Relaxed point defects in CdHgZn2Te4 (I-4)

Each is one defect in a periodic cell, named by the atoms that it adds and removes. Nearby atoms may have rearranged, and its site needn't be the most stable one. Unless it was free, the lattice is the bulk crystal's, which may come from another functional.

One interstitial H atom (Cd6HHg6Te24Zn12, charge +1), loosely relaxed in r2SCAN+rVV10:
49
Lattice="3.1579 -9.4738 -6.2495 3.1579 9.4738 -6.2495 9.4738 -3.1579 6.2495" pbc="T T T"
Hg 6.259 -3.103 -9.426
Zn 9.435 -0.008 -9.336
Te 7.809 -4.871 -7.814
Te 4.711 -1.436 -7.778
Te 11.026 -1.419 -7.795
Te 7.849 1.422 -7.818
Te 4.733 4.876 -7.811
Cd 9.44 -3.185 -6.293
Zn 6.284 0.03 -6.262
Cd 9.399 3.15 -6.27
Zn 6.272 -6.323 -6.246
Zn 6.287 6.31 -6.25
Te 7.674 -7.895 -4.662
Te 4.878 -4.732 -4.686
Te 11.178 -4.702 -4.666
Te 7.649 -1.638 -4.719
Te 14.012 -1.603 -4.696
Te 4.848 1.568 -4.69
Te 11.233 1.63 -4.735
Te 7.707 4.732 -4.688
Te 4.887 7.902 -4.694
Hg 9.84 -0.435 -3.583
Hg 3.12 -6.325 -3.188
Hg 9.446 -6.323 -3.15
Zn 6.17 3.244 -3.183
Zn 6.278 -3.198 -3.064
Zn 12.641 -3.171 -3.083
Hg 3.082 0.01 -3.141
Zn 12.632 3.156 -3.065
Hg 9.433 6.331 -3.14
H 8.604 0.91 -2.319
Te 11.04 -8.042 -1.57
Te 4.683 -1.745 -1.58
Te 11.019 4.582 -1.567
Te 7.866 -4.609 -1.545
Te 11.058 -1.783 -1.498
Te 1.537 1.731 -1.544
Te 7.64 1.919 -1.359
Zn 9.486 -9.475 -0.029
Cd 12.599 -6.329 0.017
Zn 9.407 -3.194 0.023
Cd 12.624 0.028 -0.003
Cd 12.604 6.298 0.004
Cd 6.18 -0.105 0.097
Zn 9.516 3.228 0.081
Te 10.851 -4.761 1.566
Te 8.041 -1.576 1.571
Te 10.867 1.558 1.565
Zn 9.451 0.002 3.152

One interstitial H atom (Cd6HHg6Te24Zn12, charge -1), loosely relaxed in r2SCAN+rVV10:
49
Lattice="3.1579 -9.4738 -6.2495 3.1579 9.4738 -6.2495 9.4738 -3.1579 6.2495" pbc="T T T"
Hg 6.464 -3.091 -9.322
Te 7.937 -4.935 -7.756
Te 4.785 -1.418 -7.782
Te 11.11 -1.426 -7.82
Te 7.932 1.433 -7.819
Te 4.796 4.917 -7.836
Zn 6.296 -6.443 -6.276
Cd 9.541 -3.173 -6.279
Cd 3.303 3.102 -6.307
Cd 3.198 -3.144 -6.212
Zn 6.382 0.003 -6.235
Zn 12.654 -0.02 -6.217
Cd 9.455 3.146 -6.197
Te 7.812 -7.878 -4.682
Te 4.97 -4.738 -4.715
Te 7.787 -1.615 -4.702
Te 14.119 -1.612 -4.71
Te 4.937 1.529 -4.661
Te 11.279 1.62 -4.68
Te 4.958 7.951 -4.703
Te 11.215 -4.678 -4.6
Te 7.768 4.769 -4.641
Hg 3.192 -6.29 -3.193
Hg 9.541 0 -3.211
Zn 6.392 -9.443 -3.122
Zn 6.28 -3.099 -3.114
Zn 12.704 -3.125 -3.086
Zn 6.323 3.172 -3.132
Hg 9.373 -6.163 -3.033
Hg 3.009 0.157 -3.029
Zn 12.608 3.258 -3.031
Hg 9.634 6.206 -3.001
Te 4.665 -1.692 -1.609
Te 11.09 -1.724 -1.556
Te 7.913 1.687 -1.648
Te 1.424 1.914 -1.624
Te 10.993 -7.95 -1.491
Te 7.8 -4.481 -1.471
Te 10.996 4.445 -1.374
Cd 6.329 -0.039 -0.066
Zn 3.198 -3.155 0.017
Zn 9.527 -3.147 0.019
Zn 9.03 2.635 0.531
Te 8.028 -1.629 1.541
H 8.04 1.617 1.525
Te 10.919 -4.726 1.586
Te 11.175 1.543 1.592
Zn 8.896 0.62 2.553
Cd 9.542 -3.172 6.106

One interstitial H atom (Cd6HHg6Te24Zn12, atomic moments summing to 0.6 μB), loosely relaxed in r2SCAN+rVV10:
49
Lattice="3.1579 -9.4738 -6.2495 3.1579 9.4738 -6.2495 9.4738 -3.1579 6.2495" pbc="T T T"
Hg 6.295 -3.093 -9.398
Zn 9.447 0.021 -9.339
Te 7.842 -4.826 -7.828
Te 4.746 -1.396 -7.798
Te 11.067 -1.394 -7.821
Te 7.881 1.451 -7.804
Te 4.759 4.912 -7.813
Zn 6.312 -6.29 -6.255
Cd 9.492 -3.154 -6.289
Cd 3.191 3.182 -6.259
Zn 6.334 0.016 -6.249
Te 11.305 1.63 -4.775
Te 7.69 -7.876 -4.656
Te 4.897 -4.711 -4.696
Te 7.725 -1.618 -4.74
Te 14.067 -1.574 -4.718
Te 4.923 1.605 -4.688
Te 7.763 4.758 -4.71
Te 4.914 7.922 -4.708
Te 11.225 -4.636 -4.631
Hg 9.638 -0.115 -3.279
Hg 3.153 -6.297 -3.174
Hg 9.464 -6.28 -3.167
Hg 3.15 0.047 -3.162
Zn 6.241 3.278 -3.171
Zn 6.327 -3.143 -3.126
Zn 12.684 -3.113 -3.084
H 8.709 1 -2.234
Te 11.089 -8.013 -1.612
Te 7.898 -4.552 -1.565
Te 4.74 -1.709 -1.591
Te 1.579 1.769 -1.574
Te 11.052 4.598 -1.588
Te 11.128 -1.759 -1.515
Te 7.575 2.077 -1.253
Zn 9.537 -9.446 -0.056
Cd 6.333 -6.31 -0.022
Cd 12.635 -6.297 -0.01
Zn 9.501 -3.164 -0.009
Zn 3.179 -3.13 -0.016
Cd 0.015 0.007 -0.028
Cd 6.243 -0.043 0.069
Zn 9.513 3.286 0.082
Te 8.096 -1.549 1.532
Te 10.915 1.605 1.523
Te 10.907 -4.732 1.57
Zn 9.494 -6.313 3.136
Hg 6.327 -3.107 3.082
Zn 9.506 0.045 3.102
